Relaxed structures: Y5Sn3

Films of Y5Sn3 were cut with (100) or (101) faces. Each has the bulk's composition, and bare surfaces. The in-plane lattice was held at the bulk's, and all atoms relaxed.

The (100) surface of Y5Sn3 (I4/mcm), 11.9 Å film, relaxed in r2SCAN:
32
Lattice="6.2517 0 0 0 12.014 0 0 0 24.167" pbc="T T F"
Y 3.126 5.019 6.623
Y 0 6.994 6.623
Sn 3.126 2.126 7.327
Sn 0 9.888 7.327
Y 0 3.414 7.933
Y 3.126 8.6 7.933
Y 1.563 0 8.958
Y 4.689 0 8.958
Sn 1.563 6.007 9.159
Sn 4.689 6.007 9.159
Y 3.126 3.44 10.157
Y 0 8.574 10.157
Sn 0 1.949 10.891
Sn 3.126 10.065 10.891
Y 0 5.048 11.731
Y 3.126 6.966 11.731
Y 3.126 0.959 12.436
Y 0 11.055 12.436
Sn 3.126 4.058 13.276
Sn 0 7.956 13.276
Y 0 2.567 14.01
Y 3.126 9.447 14.01
Sn 1.563 0 15.008
Sn 4.689 0 15.008
Y 1.563 6.007 15.209
Y 4.689 6.007 15.209
Y 3.126 2.593 16.234
Y 0 9.421 16.234
Sn 0 3.881 16.84
Sn 3.126 8.133 16.84
Y 0 0.988 17.544
Y 3.126 11.026 17.544

The (100) surface of Y5Sn3 (I4/mcm), 11.9 Å film, relaxed in PBEsol:
32
Lattice="6.0715 0 0 0 11.9268 0 0 0 24.167" pbc="T T F"
Y 3.036 4.99 6.665
Y 0 6.937 6.665
Sn 3.036 2.125 7.355
Sn 0 9.801 7.355
Y 0 3.384 7.979
Y 3.036 8.543 7.979
Y 1.518 0 8.976
Y 4.554 0 8.976
Sn 1.518 5.963 9.192
Sn 4.554 5.963 9.192
Y 3.036 3.406 10.178
Y 0 8.521 10.178
Sn 0 1.939 10.906
Sn 3.036 9.988 10.906
Y 0 5.012 11.766
Y 3.036 6.915 11.766
Y 3.036 0.952 12.401
Y 0 10.975 12.401
Sn 3.036 4.025 13.261
Sn 0 7.902 13.261
Y 0 2.557 13.989
Y 3.036 9.37 13.989
Sn 1.518 0 14.975
Sn 4.554 0 14.975
Y 1.518 5.963 15.191
Y 4.554 5.963 15.191
Y 3.036 2.579 16.188
Y 0 9.348 16.188
Sn 0 3.838 16.812
Sn 3.036 8.089 16.812
Y 0 0.973 17.502
Y 3.036 10.953 17.502
